Relaxed structures: R-3m Sb2Te2Se(0001) on I41/amd TbVO4(100)

6 cells of Sb2Te2Se(0001) on 2 of TbVO4(100), with [10-10] along [010]; the film is strained by −0.1% and −2.0% in the plane and +1.4% along its normal. The learned potential PET-MAD placed the film on the substrate, for up to three pairs of terminations. DFT then relaxed up to 6 Å on each side of the interface, with the rest of the substrate held and the rest of the film rigid, and the same atoms of each slab alone.

The interface (96 O, 36 Sb, 18 Se, 24 Tb, 36 Te and 24 V atoms), relaxed in r2SCAN+rVV10:
234
Lattice="0 7.1275 0 -12.5857 0 0 0 0 64" pbc="T T F"
O -6.7 0 6.792
O -0.407 0 6.792
O -7.455 3.56 6.792
O -1.162 3.56 6.792
O -9 1.299 7.925
O -2.707 1.299 7.925
O -11.447 2.259 7.924
O -5.154 2.259 7.924
O -11.448 4.865 7.919
O -5.155 4.865 7.919
O -8.997 5.822 7.923
O -2.704 5.822 7.923
V -6.297 3.562 7.977
V -0.004 3.562 7.977
V -7.857 7.125 7.979
V -1.564 7.125 7.979
Tb -9.395 3.56 8.114
Tb -3.102 3.56 8.114
Tb -11.053 7.125 8.113
Tb -4.76 7.125 8.113
O -7.361 3.563 9.353
O -1.068 3.563 9.353
O -6.793 7.122 9.355
O -0.5 7.122 9.355
O -9.905 3.564 10.286
O -3.613 3.564 10.286
O -10.543 7.124 10.287
O -4.25 7.124 10.287
V -9.437 0 11.596
V -3.144 0 11.596
O -8.35 1.311 11.601
O -2.057 1.311 11.601
O -12.098 2.252 11.602
O -5.805 2.252 11.602
V -11.012 3.563 11.595
Tb -7.855 3.563 11.575
V -4.72 3.563 11.595
Tb -1.562 3.563 11.575
O -12.102 4.873 11.603
O -5.809 4.873 11.603
O -8.35 5.816 11.606
O -2.057 5.816 11.606
Tb -6.301 7.127 11.577
Tb -0.008 7.127 11.577
O -10.533 0 12.898
O -4.24 0 12.898
O -9.919 3.564 12.898
O -3.626 3.564 12.898
O -6.773 0 13.833
O -0.48 0 13.833
O -7.386 3.564 13.833
O -1.093 3.564 13.833
Tb -11.012 0 15.148
V -7.866 0 15.148
Tb -4.72 0 15.148
V -1.573 0 15.148
O -8.959 1.314 15.148
O -2.667 1.314 15.148
O -11.492 2.249 15.148
O -5.199 2.249 15.148
Tb -9.439 3.564 15.148
V -6.293 3.564 15.148
Tb -3.146 3.564 15.148
V 0 3.564 15.148
O -11.492 4.878 15.148
O -5.199 4.878 15.148
O -8.959 5.813 15.148
O -2.667 5.813 15.148
O -6.773 0 16.462
O -0.48 0 16.462
O -7.386 3.564 16.462
O -1.093 3.564 16.462
O -10.533 0 17.397
O -4.24 0 17.397
O -9.919 3.564 17.397
O -3.626 3.564 17.397
V -9.439 0 18.711
Tb -6.293 0 18.711
V -3.146 0 18.711
Tb 0 0 18.711
O -8.346 1.314 18.711
O -2.053 1.314 18.711
O -12.106 2.249 18.711
O -5.813 2.249 18.711
V -11.012 3.564 18.711
Tb -7.866 3.564 18.711
V -4.72 3.564 18.711
Tb -1.573 3.564 18.711
O -12.106 4.878 18.711
O -5.813 4.878 18.711
O -8.346 5.813 18.711
O -2.053 5.813 18.711
O -10.533 0 20.026
O -4.24 0 20.026
O -9.919 3.564 20.026
O -3.626 3.564 20.026
O -6.773 0 20.961
O -0.48 0 20.961
O -7.386 3.564 20.961
O -1.093 3.564 20.961
Tb -11.004 -0.001 22.285
V -7.862 0.006 22.27
Tb -4.711 0.003 22.283
O -8.947 1.316 22.253
O -2.659 1.308 22.274
O -11.506 2.25 22.254
O -5.207 2.259 22.277
Tb -9.449 3.567 22.283
V -6.297 3.57 22.271
Tb -3.156 3.563 22.285
V -0.005 3.561 22.271
O -11.5 4.871 22.275
O -5.212 4.88 22.253
O -8.953 5.822 22.276
O -2.654 5.814 22.254
V -1.569 7.125 22.271
O -6.763 0.022 23.584
O -1.105 3.546 23.584
O -7.397 3.587 23.584
O -0.469 7.11 23.584
O -10.52 0.081 24.515
O -9.933 3.49 24.51
O -3.64 3.647 24.515
O -4.228 7.055 24.51
Tb -12.561 0.008 25.789
Tb -6.268 0.005 25.787
O -2.02 1.313 25.81
O -5.848 2.266 25.814
Tb -7.893 3.567 25.787
Tb -1.599 3.574 25.789
O -12.14 4.875 25.809
O -8.312 5.828 25.815
V -9.448 -0.001 25.869
V -3.155 0.013 25.864
V -11.005 3.574 25.864
V -4.712 3.565 25.869
O -8.319 1.307 26.025
O -12.136 2.268 26.027
O -5.842 4.872 26.027
O -2.025 5.833 26.026
O -4.291 0.113 27.073
O -3.578 3.471 27.081
O -9.869 3.671 27.074
O -10.583 7.03 27.082
Te -6.12 1.788 29.491
Te -1.848 1.784 29.497
Te -12.416 5.35 29.491
Te -8.148 5.353 29.498
Te -10.289 1.792 29.555
Te -3.982 5.352 29.556
Sb -3.993 0.601 31.241
Sb -10.275 4.166 31.242
Sb -12.373 0.631 31.265
Sb -8.186 0.637 31.265
Sb -6.082 4.203 31.269
Sb -1.894 4.192 31.262
Se -8.209 3.016 33.046
Se -6.061 6.577 33.042
Se -12.35 3.012 33.06
Se -3.988 3.025 33.109
Se -10.275 6.59 33.111
Se -1.92 6.577 33.061
Sb -10.28 1.856 34.882
Sb -6.085 1.856 34.882
Sb -1.89 1.856 34.882
Sb -12.377 5.42 34.882
Sb -8.182 5.42 34.882
Sb -3.987 5.42 34.882
Te -12.378 0.679 36.635
Te -8.183 0.679 36.635
Te -3.987 0.679 36.635
Te -10.28 4.243 36.635
Te -6.085 4.243 36.635
Te -1.89 4.243 36.635
Te -12.378 3.018 39.803
Te -8.183 3.018 39.803
Te -3.987 3.018 39.803
Te -10.28 6.582 39.803
Te -6.085 6.582 39.803
Te -1.89 6.582 39.803
Sb -10.28 1.841 41.557
Sb -6.085 1.841 41.557
Sb -1.89 1.841 41.557
Sb -12.378 5.405 41.557
Sb -8.182 5.405 41.557
Sb -3.987 5.405 41.557
Se -12.378 0.66 43.361
Se -8.183 0.66 43.361
Se -3.988 0.66 43.361
Se -10.28 4.224 43.361
Se -6.085 4.224 43.361
Se -1.89 4.224 43.361
Sb -12.377 3.044 45.163
Sb -8.182 3.044 45.163
Sb -3.987 3.044 45.163
Sb -10.28 6.608 45.163
Sb -6.085 6.608 45.163
Sb -1.89 6.608 45.163
Te -10.28 1.867 46.916
Te -6.085 1.867 46.916
Te -1.89 1.867 46.916
Te -12.378 5.431 46.916
Te -8.183 5.431 46.916
Te -3.987 5.431 46.916
Te -12.378 0.642 50.085
Te -8.183 0.642 50.085
Te -3.987 0.642 50.085
Te -10.28 4.206 50.085
Te -6.085 4.206 50.085
Te -1.89 4.206 50.085
Sb -12.378 3.029 51.839
Sb -8.182 3.029 51.839
Sb -3.987 3.029 51.839
Sb -10.28 6.593 51.839
Sb -6.085 6.593 51.839
Sb -1.89 6.593 51.839
Se -10.274 1.866 53.652
Se -6.079 1.866 53.652
Se -1.884 1.866 53.652
Se -12.372 5.429 53.652
Se -8.177 5.429 53.652
Se -3.982 5.429 53.652
Sb -12.374 0.695 55.469
Sb -8.178 0.695 55.469
Sb -3.983 0.695 55.469
Sb -10.276 4.258 55.469
Sb -6.081 4.258 55.469
Sb -1.886 4.258 55.469
Te -12.372 3.083 57.211
Te -8.177 3.083 57.211
Te -3.982 3.083 57.211
Te -10.275 6.647 57.211
Te -6.079 6.647 57.211
Te -1.884 6.647 57.211

The strained slab of R-3m Sb2Te2Se(0001) alone (36 Sb, 18 Se and 36 Te atoms), relaxed in r2SCAN+rVV10:
90
Lattice="0 7.1275 0 -12.5857 0 0 0 0 40.96" pbc="T T F"
Te -10.282 1.805 6.628
Te -6.087 1.805 6.628
Te -1.892 1.805 6.628
Te -12.38 5.369 6.628
Te -8.185 5.369 6.628
Te -3.99 5.369 6.628
Sb -12.381 0.634 8.372
Sb -8.185 0.634 8.372
Sb -3.99 0.634 8.372
Sb -10.283 4.198 8.372
Sb -6.088 4.198 8.372
Sb -1.893 4.198 8.372
Se -12.377 3.025 10.19
Se -8.182 3.025 10.19
Se -3.986 3.025 10.19
Se -10.279 6.589 10.19
Se -6.084 6.589 10.19
Se -1.889 6.589 10.19
Sb -10.283 1.857 12.002
Sb -6.087 1.857 12.002
Sb -1.892 1.857 12.002
Sb -12.38 5.421 12.002
Sb -8.185 5.421 12.002
Sb -3.99 5.421 12.002
Te -12.38 0.679 13.755
Te -8.185 0.679 13.755
Te -3.99 0.679 13.755
Te -10.283 4.243 13.755
Te -6.088 4.243 13.755
Te -1.893 4.243 13.755
Te -12.38 3.018 16.924
Te -8.185 3.018 16.924
Te -3.99 3.018 16.924
Te -10.283 6.582 16.924
Te -6.088 6.582 16.924
Te -1.893 6.582 16.924
Sb -10.283 1.842 18.678
Sb -6.088 1.842 18.678
Sb -1.892 1.842 18.678
Sb -12.38 5.405 18.678
Sb -8.185 5.405 18.678
Sb -3.99 5.405 18.678
Se -12.381 0.661 20.481
Se -8.186 0.661 20.481
Se -3.99 0.661 20.481
Se -10.283 4.224 20.481
Se -6.088 4.224 20.481
Se -1.893 4.224 20.481
Sb -12.38 3.045 22.284
Sb -8.185 3.045 22.284
Sb -3.99 3.045 22.284
Sb -10.283 6.609 22.284
Sb -6.087 6.609 22.284
Sb -1.892 6.609 22.284
Te -10.283 1.867 24.037
Te -6.088 1.867 24.037
Te -1.893 1.867 24.037
Te -12.38 5.431 24.037
Te -8.185 5.431 24.037
Te -3.99 5.431 24.037
Te -12.38 0.642 27.206
Te -8.185 0.642 27.206
Te -3.99 0.642 27.206
Te -10.283 4.206 27.206
Te -6.088 4.206 27.206
Te -1.893 4.206 27.206
Sb -12.38 3.029 28.959
Sb -8.185 3.029 28.959
Sb -3.99 3.029 28.959
Sb -10.283 6.593 28.959
Sb -6.088 6.593 28.959
Sb -1.892 6.593 28.959
Se -10.277 1.866 30.773
Se -6.082 1.866 30.773
Se -1.887 1.866 30.773
Se -12.375 5.43 30.773
Se -8.18 5.43 30.773
Se -3.984 5.43 30.773
Sb -12.376 0.695 32.59
Sb -8.181 0.695 32.59
Sb -3.986 0.695 32.59
Sb -10.279 4.259 32.59
Sb -6.083 4.259 32.59
Sb -1.888 4.259 32.59
Te -12.375 3.084 34.332
Te -8.18 3.084 34.332
Te -3.985 3.084 34.332
Te -10.277 6.647 34.332
Te -6.082 6.647 34.332
Te -1.887 6.647 34.332
